Relaxed crystal structures

GeSi4C5 (Imm2), relaxed in r2SCAN:
{"group": "Imm2", "cell": {"a": 3.11, "b": 15.555, "c": 4.397}, "sites": [["Ge", "2a", 0, 0, 0.01], ["Si", "4d", 0, 0.2012, 0.0135], ["Si", "4d", 0, 0.3983, 1.0118], ["C", "4d", 0, 0.104, 0.2682], ["C", "4d", 0, 0.3, 0.2655], ["C", "2b", 0, 0.5, 0.2423]]}

SiC (Pbam), relaxed in HSEsol:
{"group": "Pbam", "cell": {"a": 10.634, "b": 5.089, "c": 3.066}, "sites": [["Si", "4g", 0.0882, 0.823, 0], ["C", "4g", 0.088, 0.1973, 0], ["Si", "4h", 0.1662, 0.3237, 0.5], ["C", "4h", 0.167, 0.6949, 0.5]]}

GeSi7C8 (Pmm2), relaxed in r2SCAN:
{"group": "Pmm2", "cell": {"a": 3.099, "b": 6.199, "c": 8.764}, "sites": [["Ge", "1a", 0, 0, 0], ["Si", "1b", 0, 0.5, 0.0013], ["Si", "1a", 0, 0, 0.5003], ["Si", "1b", 0, 0.5, 0.5007], ["Si", "2h", 0.5, 0.2524, 0.253], ["Si", "2h", 0.5, 0.2517, 0.748], ["C", "2g", 0, 0.2575, 0.1302], ["C", "2g", 0, 0.251, 0.6243], ["C", "1c", 0.5, 0, 0.3755], ["C", "1d", 0.5, 0.5, 0.3779], ["C", "1c", 0.5, 0, 0.8662], ["C", "1d", 0.5, 0.5, 0.8755]]}

GeSi7C8 (Pmm2), relaxed in r2SCAN:
{"group": "Pmm2", "cell": {"a": 3.099, "b": 12.399, "c": 4.381}, "sites": [["Ge", "1a", 0, 0, 0], ["C", "1c", 0.5, 0, 0.7317], ["Si", "2h", 0.5, 0.1278, 0.5015], ["C", "2g", 0, 0.1305, 0.2575], ["Si", "2g", 0, 0.2525, 0.0034], ["C", "2h", 0.5, 0.2514, 0.7549], ["Si", "2h", 0.5, 0.3758, 0.5037], ["C", "2g", 0, 0.3762, 0.2546], ["Si", "1b", 0, 0.5, 0.0041], ["C", "1d", 0.5, 0.5, 0.7546]]}
